Relaxed surfaces of SiBe7N6 (C222)

Miller indices refer to the conventional cell with roughly a = 12.0 Å, b = 4.0 Å, c = 4.1 Å. A slab's termination, or an adsorbate's site, needn't be the most stable one. Unless it was free, the lattice is the bulk crystal's, which may come from another functional.

A (511) slab (42 Be, 36 N and 6 Si atoms), relaxed in r2SCAN with the first 31 atoms held:
84
Lattice="5.7499 0 0 1.3523 9.3684 0 0 0 24.5366" pbc="T T F"
Be 4.364 3.193 10.3
Be 2.875 9.021 10.548
N 5.751 7.243 10.709
N 2.908 7.288 10.671
Si 2.909 5.505 10.825
Be 5.784 5.505 10.825
Be 2.943 1.989 11.102
N 2.883 0.328 11.237
N 0.162 0.211 11.335
Be 1.455 7.817 11.35
Be 4.329 7.938 11.494
N 4.351 2.629 11.892
N 1.535 2.654 11.872
Be 4.398 0.866 12
Be 1.523 0.987 12.144
Be 5.784 6.816 12.392
N 5.817 5.083 12.515
N 2.91 5.038 12.553
Be 2.943 3.3 12.669
Si 5.818 3.3 12.669
Be 1.455 9.152 12.946
N 1.394 7.491 13.081
Be 4.364 5.612 13.194
N 4.424 7.374 13.179
Be 1.489 5.733 13.338
N 1.51 0.424 13.736
N 4.444 0.448 13.716
Be 2.909 8.03 13.844
Be 5.784 8.15 13.988
Be 2.943 4.61 14.236
N 2.976 2.878 14.359
Be 3.145 3.179 6.844
Be 1.494 4.251 6.849
N 4.378 2.114 6.926
N 1.573 2.566 6.918
Be 5.702 3.028 6.987
N 2.91 4.907 7.108
Be 4.388 0.595 7.233
Be 2.829 6.57 7.315
N 5.839 4.639 7.508
Be 4.426 5.442 7.714
N 4.27 7.089 8.06
N 1.509 7.089 8.17
Be 1.476 5.465 8.411
Si 1.549 1.846 8.451
Be 4.377 2.04 8.569
N 4.417 0.058 8.734
N 1.491 0.192 8.941
Si 5.743 7.616 8.872
Be 2.895 7.746 8.914
Be 5.655 4.26 9.102
N 2.97 2.329 9.449
N 5.842 2.472 9.352
Be 3.062 0.538 9.575
Be 5.71 0.65 9.724
N 4.376 4.802 10.03
N 1.449 4.856 9.984
Be 1.398 3.263 10.357
N 5.827 2.854 14.314
Si 2.987 1.157 14.472
Be 5.839 1.233 14.552
N 1.597 5.195 14.95
N 4.321 5.244 14.948
Be 4.388 6.828 14.884
Be 1.439 3.428 15.179
Be 4.495 3.464 15.182
N 2.981 7.617 15.643
N 5.735 7.605 15.649
Be 5.971 5.617 15.782
Be 2.816 5.798 15.957
Si 1.476 8.342 16.001
N 3.012 0.701 16.158
Be 4.363 8.494 16.155
N 0.091 0.599 16.341
Be 1.551 1.364 16.65
Be 4.417 1.48 16.695
N 1.512 2.904 16.83
N 4.409 3.092 16.938
Be 2.862 3.6 17.2
Be 5.933 3.597 17.232
N 5.861 5.276 17.452
Be 4.399 4.865 17.571
N 2.933 5.278 17.554
Be 1.507 5.416 17.933

A (011) slab (56 Be, 48 N and 8 Si atoms), relaxed in r2SCAN:
112
Lattice="5.7499 0 0 0 12.0194 0 0 0 23.9341" pbc="T T F"
Be 2.914 6.769 6.527
Be 0.004 10.28 6.562
Be 0.017 2.284 6.804
N 1.409 11.195 6.787
N 4.445 11.308 6.794
N 1.376 3.026 6.882
N 1.442 6.7 6.866
N 4.367 6.999 6.866
Be 0.127 7.559 6.888
N 4.444 3.143 7
Be 2.834 3.666 7.047
Be 0.199 4.145 7.087
Si 2.9 11.876 7.198
Be 0.092 0.052 7.269
Be 4.142 8.387 7.568
N 5.706 9.114 7.695
Be 1.475 9.835 8.085
Be 4.456 10.199 8.305
N 0.067 1.13 8.411
N 2.915 1.08 8.402
Be 4.382 1.975 8.364
Be 1.44 2.126 8.375
Be 4.368 4.069 8.383
N 2.955 4.963 8.352
Si 1.487 5.945 8.399
Be 4.379 6.12 8.379
N 3.019 9.199 8.351
N 0.014 4.993 8.469
Be 3.02 7.936 9.684
Be 2.908 10.03 9.72
Be 2.952 0.032 9.84
Be 2.936 2.079 9.842
N 4.291 3.032 9.761
Be 2.945 4.135 9.841
N 4.367 6.985 9.841
N 1.485 7.065 9.8
N 1.521 11.046 9.755
N 4.394 11.027 9.779
Si 0.08 0.048 9.862
N 1.576 3.024 9.931
Be 0.046 3.938 9.866
Be 5.712 7.886 9.931
N 2.894 9.057 11.101
N 2.98 1.041 11.211
Be 1.521 6.024 11.248
Be 1.568 8.083 11.157
Be 4.395 9.942 11.185
Be 1.523 10.15 11.19
N 0.06 1.064 11.317
Be 1.514 1.901 11.287
Be 4.395 2.108 11.279
Be 1.526 3.975 11.298
N 0.117 4.985 11.281
N 2.913 4.979 11.308
Si 4.374 5.989 11.276
N 0.157 9.006 11.257
N 1.565 7.074 12.617
Be 0.111 7.911 12.647
Be 0.099 9.985 12.636
N 4.462 10.989 12.626
Be 0.104 0.015 12.686
N 1.468 2.996 12.678
Be 2.98 3.932 12.75
Be 0.102 4.14 12.744
N 4.395 7.05 12.724
Be 2.98 8.118 12.655
N 1.508 10.995 12.653
Si 3 11.999 12.658
Be 0.057 2.073 12.777
N 4.481 3.048 12.833
Be 1.663 1.876 14.004
N 0.049 9.033 14.003
N 3.007 0.975 14.093
N 0.14 1.055 14.134
Be 4.422 6.042 14.094
Si 1.545 6.058 14.072
Be 4.438 8.089 14.092
Be 1.579 9.948 14.068
Be 4.43 10.145 14.094
Be 4.467 4.021 14.214
N 0.104 5.036 14.179
N 2.981 5.017 14.155
N 3.084 9.042 14.173
Be 4.355 1.926 14.25
N 1.558 7.139 15.523
N 4.46 7.089 15.532
N 1.611 11.003 15.465
Si 0.138 11.955 15.535
Be 2.995 0.11 15.555
N 4.356 3.189 15.583
Be 2.919 4.189 15.629
Be 2.993 7.985 15.571
Be 0.185 8.136 15.559
Be 3.007 10.079 15.551
N 4.42 10.973 15.582
Be 0.15 3.825 15.85
N 1.669 3.104 16.239
Be 3.233 2.377 16.366
Si 4.475 5.867 16.736
Be 1.533 6.061 16.665
Be 1.426 10.155 16.847
N 2.93 9.153 16.934
Be 4.541 9.675 16.888
Be 1.498 1.55 17.046
N 0.183 0.69 17.068
N 3.008 0.989 17.068
N 0.215 5.185 17.147
N 2.93 5.298 17.14
Be 1.608 8.294 17.13
N 0.249 9.036 17.052
Be 4.461 0.76 17.407
Be 1.621 4.27 17.373

A (511) slab (42 Be, 36 N and 6 Si atoms), relaxed in r2SCAN with the first 31 atoms held:
84
Lattice="5.7499 0 0 1.3523 9.3684 0 0 0 24.407" pbc="T T F"
Be 1.489 5.733 10.171
N 4.444 0.448 10.548
N 1.51 0.424 10.569
Be 2.909 8.03 10.676
Be 5.784 8.15 10.821
Be 2.943 4.61 11.069
N 5.819 2.833 11.229
N 2.976 2.878 11.192
Si 2.977 1.094 11.346
Be 5.852 1.094 11.346
Be 4.364 6.947 11.622
N 4.303 5.286 11.758
Be 1.523 3.407 11.87
N 1.583 5.169 11.855
Be 4.398 3.528 12.015
N 2.955 7.612 12.392
N 5.772 7.587 12.413
Be 5.818 5.824 12.52
Be 2.943 5.945 12.665
Be 5.852 2.405 12.913
N 0.135 0.673 13.036
N 2.979 0.627 13.074
Si 1.489 8.257 13.19
Be 4.364 8.257 13.19
Be 1.523 4.742 13.466
N 1.462 3.081 13.602
Be 4.432 1.202 13.714
N 4.492 2.963 13.7
Be 1.557 1.322 13.859
N 5.864 5.406 14.236
N 2.931 5.382 14.257
Si 2.914 6.188 6.716
N 1.527 5.297 6.823
N 4.303 5.292 6.781
Be 5.791 5.947 6.791
N 2.892 7.857 6.817
Be 1.45 0.086 7.169
N 5.72 7.454 7.44
Be 4.442 8.36 7.351
Be 1.381 8.149 7.571
N 2.877 0.624 7.757
Be 2.878 2.207 7.85
N 0.174 0.349 8.14
Be 4.296 4.51 8.205
Be 1.561 4.587 8.297
Be 4.428 0.996 8.504
N 4.306 2.776 8.632
N 1.552 2.78 8.724
Be 1.543 1.039 8.94
Be 5.712 7.123 9.033
N 5.793 4.946 9.264
N 2.906 4.955 9.435
Si 5.788 3.214 9.495
Be 2.945 3.265 9.577
Be 1.418 9.099 9.671
N 1.381 7.469 9.949
Be 4.365 5.708 10.001
N 4.426 7.359 10.084
Be 3.013 3.639 14.235
Be 5.831 3.757 14.475
Be 2.985 0.118 14.761
Si 4.399 6.095 14.937
N 1.499 7.823 14.904
N 4.381 7.844 14.94
Be 1.513 6.163 15.057
Be 4.409 2.51 15.337
N 1.648 0.759 15.576
N 4.351 0.872 15.562
Be 2.836 8.383 15.718
Be 5.912 8.387 15.712
Be 0.212 1.364 15.929
Be 2.895 1.541 16.2
N 5.788 3.122 16.168
N 3.059 3.178 16.189
Be 4.421 4.048 16.665
N 4.41 5.637 16.672
Si 1.537 3.816 16.823
N 1.52 5.526 16.83
Be 5.853 6.285 17.147
Be 2.95 6.267 17.155
N 2.938 7.883 17.514
N 5.848 7.92 17.479
Be 4.392 8.094 17.75
Be 1.518 8.108 17.878

A (111) slab (28 Be, 24 N and 4 Si atoms), relaxed in r2SCAN with the first 21 atoms held:
56
Lattice="5.7499 0 0 1.4204 6.1792 0 0 0 24.4633" pbc="T T F"
Si 1.489 4.842 10.131
Be 4.364 4.842 10.131
Be 2.943 0.65 10.606
N 4.303 1.603 10.756
N 1.583 1.567 10.904
Be 5.818 2.49 11.047
Be 2.943 2.673 11.09
N 4.396 5.512 11.739
N 1.49 5.498 11.796
Be 1.523 0.162 11.968
Be 4.398 0.346 12.012
Be 1.523 2.186 12.452
N 2.931 3.172 12.704
N 5.864 3.179 12.673
Be 1.523 4.173 12.927
Si 4.398 4.173 12.927
Be 1.523 6.16 13.402
N 1.462 0.934 13.552
N 4.492 0.899 13.7
Be 2.977 1.821 13.842
Be 5.852 2.005 13.886
Be 1.427 3.565 6.726
N 2.804 4.526 7.012
N 5.847 4.618 7.037
Si 4.298 5.134 7.539
Be 1.487 5.346 7.574
Be 5.756 1.459 7.792
N 1.372 2.3 7.779
N 4.434 2.284 8.113
Be 2.898 3.019 8.14
Be 5.819 3.347 8.275
N 0.074 0.069 8.895
N 4.321 6.17 8.927
Be 4.356 0.874 9.137
Be 1.485 1.028 9.185
Be 4.351 2.864 9.657
N 2.943 3.85 9.811
N 5.781 3.866 9.861
N 4.408 4.811 14.518
N 1.54 4.864 14.521
Be 5.779 5.701 14.837
Be 3.063 5.753 14.876
Be 4.43 1.631 15.283
N 2.998 2.541 15.396
N 5.843 2.488 15.502
Si 1.536 3.487 15.677
Be 4.402 3.635 15.76
N 4.353 0.476 16.414
Be 5.965 0.957 16.488
Be 2.831 1.332 16.457
N 1.659 0.196 16.618
Be 4.64 5.682 16.938
N 1.572 3.948 17.311
N 4.4 4.204 17.405
Be 2.889 4.808 17.42
Be 5.862 3.953 17.703

A (110) slab (42 Be, 36 N and 6 Si atoms), relaxed in r2SCAN:
84
Lattice="6.3404 0 0 0 8.1796 0 0 0 25.2124" pbc="T T F"
N 2.457 5.315 6.855
Be 0.986 5.143 7.146
Be 5.334 1.964 7.332
Be 4.67 6 7.317
N 4.157 7.438 7.455
N 4.292 3.072 7.591
Be 2.828 4.001 7.639
Be 2.676 6.781 7.566
N 5.981 5.203 7.974
N 6.154 1.032 8.221
Be 3.229 2.086 8.313
Si 4.818 0.021 8.779
N 1.955 2.983 8.772
Si 4.977 4.093 8.879
N 1.785 7.176 8.888
Be 0.506 2.262 9.148
Be 0.701 0.1 9.211
Be 0.445 6.142 9.193
N 3.652 1.06 9.53
N 3.711 5.058 9.529
Be 2.451 6.058 9.814
N 5.686 7.204 10.047
Be 2.405 2.04 10.069
N 5.706 3.076 10.112
Be 2.425 4.074 10.087
Be 2.528 8.132 10.152
N 1.18 1.068 10.644
N 1.202 5.208 10.618
Be 4.373 2.056 10.739
Be 4.353 6.112 10.709
Be 6.336 2.044 11.302
N 3.088 3.03 11.325
Be 0.04 4.094 11.345
Be 0.009 6.128 11.263
N 3.155 7.145 11.339
Be 6.314 8.175 11.442
N 5.082 5.108 11.939
N 5.067 1.041 11.978
Be 1.975 6.138 11.952
Be 1.966 2.031 12.055
N 0.607 2.932 12.617
Si 3.756 4.084 12.585
N 0.581 7.021 12.596
Si 3.772 8.174 12.627
N 2.461 5.13 13.235
Be 5.562 6.121 13.158
N 2.447 1.018 13.273
Be 5.553 2.048 13.261
Be 1.215 4.085 13.771
Be 1.148 0.005 13.867
Be 1.179 2.038 13.949
N 4.373 3.055 13.873
Be 1.192 6.134 13.91
N 4.441 7.12 13.887
Be 3.175 2.023 14.503
Be 3.155 6.146 14.474
N 6.326 1.118 14.594
N 0.008 5.158 14.568
Be 5 4.042 15.06
Be 5.123 6.13 15.144
N 1.822 7.166 15.1
Be 5.103 8.164 15.126
N 1.842 3.114 15.165
Be 5.078 1.968 15.399
N 3.817 0.968 15.684
N 3.876 5.15 15.682
Be 0.743 2.052 16.02
Be 0.487 4.19 16.002
Be 0.682 6.352 16.065
Si 2.552 0.004 16.333
N 5.744 3.086 16.325
Si 2.711 4.111 16.434
N 5.574 7.073 16.441
Be 4.299 6.176 16.899
N 1.374 5.121 16.991
N 1.547 1.113 17.239
Be 4.853 2.692 17.647
N 3.236 7.161 17.621
Be 4.701 8.091 17.574
N 3.371 3.348 17.758
Be 2.858 1.911 17.895
Be 2.194 6.053 17.88
Be 0.201 1.054 18.066
N 5.071 1.225 18.357

A (310) slab (56 Be, 48 N and 8 Si atoms), relaxed in r2SCAN:
112
Lattice="8.1796 0 0 0 8.5363 0 0 0 25.2679" pbc="T T F"
Be 0.822 4.187 6.439
Be 0.807 7.104 6.456
N 0.644 5.641 6.732
N 0.998 2.769 6.904
N 1.025 8.516 6.934
Be 0.241 1.371 6.972
Be 2.448 2.743 7.52
Be 2.482 0.023 7.552
N 7.089 1.436 8.12
N 3.213 1.389 8.232
Be 6.341 2.857 8.278
N 3.273 4.112 8.268
Si 8.086 5.636 8.3
N 3.324 7.179 8.291
Be 0.186 2.943 8.421
N 7.158 4.182 8.426
N 7.232 7.138 8.421
Be 6.432 8.51 8.35
Be 0.314 8.287 8.47
Be 4.029 2.722 8.735
Si 3.942 5.631 8.655
Be 4.065 0.057 8.831
Be 2.077 7.079 9.572
Be 2.051 1.451 9.707
Be 2.053 4.123 9.691
N 1.134 5.636 9.716
Be 6.203 6.997 9.701
Be 6.25 1.463 9.834
N 1.072 2.793 9.81
N 5.248 2.791 9.778
Be 6.204 4.214 9.809
N 1.205 8.495 9.814
N 5.377 8.521 9.754
N 5.183 5.641 9.864
Be 2.119 5.667 11.129
Be 2.132 8.474 11.125
N 3.152 1.327 11.179
N 7.226 1.328 11.212
Si 0.071 2.793 11.225
N 3.145 4.246 11.178
N 7.219 4.267 11.235
Be 0.081 5.691 11.216
N 3.057 7.066 11.182
N 7.125 7.052 11.23
Be 0.098 8.434 11.152
Be 4.168 8.436 11.232
Be 6.242 8.462 11.192
Si 4.172 2.784 11.257
Be 6.225 5.662 11.286
Be 4.16 5.689 11.352
Be 2.123 4.131 12.521
Be 2.12 1.356 12.622
Be 6.209 1.365 12.646
Be 6.217 4.13 12.595
N 1.215 5.63 12.581
N 1.12 8.482 12.584
N 5.207 8.48 12.581
N 1.117 2.778 12.687
N 5.21 2.776 12.684
N 5.305 5.628 12.687
Be 2.127 7.128 12.673
Be 6.213 7.127 12.746
Be 0.07 5.569 13.916
Be 0.079 2.822 14.036
N 3.035 4.206 14.038
Be 2.135 5.595 13.982
N 3.129 6.991 14.033
Si 0.082 8.474 14.011
Si 4.161 8.465 14.042
N 3.136 1.393 14.055
N 7.242 1.394 14.089
Be 2.152 2.796 14.076
Be 4.188 2.824 14.116
Be 6.222 2.783 14.143
N 7.147 4.192 14.086
Be 4.171 5.567 14.052
Be 6.209 5.591 14.139
N 7.235 7.012 14.09
Be 2.16 1.258 15.434
N 1.093 5.617 15.404
N 1.287 2.737 15.514
N 5.295 2.763 15.454
Be 2.114 7.043 15.459
N 1.158 8.466 15.49
N 5.161 8.465 15.458
Be 6.141 1.27 15.561
Be 2.113 4.261 15.567
N 5.224 5.621 15.552
Be 6.142 7.134 15.577
Be 6.167 4.178 15.696
Be 8.155 2.664 16.437
Be 8.119 8.535 16.533
Si 8.032 5.627 16.613
Be 4.404 2.97 16.798
N 3.142 4.119 16.847
N 3.068 7.076 16.842
Be 4.276 8.314 16.847
Be 2.342 2.748 16.917
N 7.303 1.332 17.036
N 7.413 4.079 16.977
Si 3.996 5.622 16.968
N 7.363 7.145 17
Be 2.251 8.401 16.99
N 3 1.285 17.148
Be 6.571 2.698 17.716
Be 6.538 8.515 17.748
Be 4.331 1.35 18.296
N 5.115 2.741 18.334
N 5.087 8.489 18.364
N 4.734 5.616 18.536
Be 4.897 4.154 18.812
Be 4.912 7.071 18.829
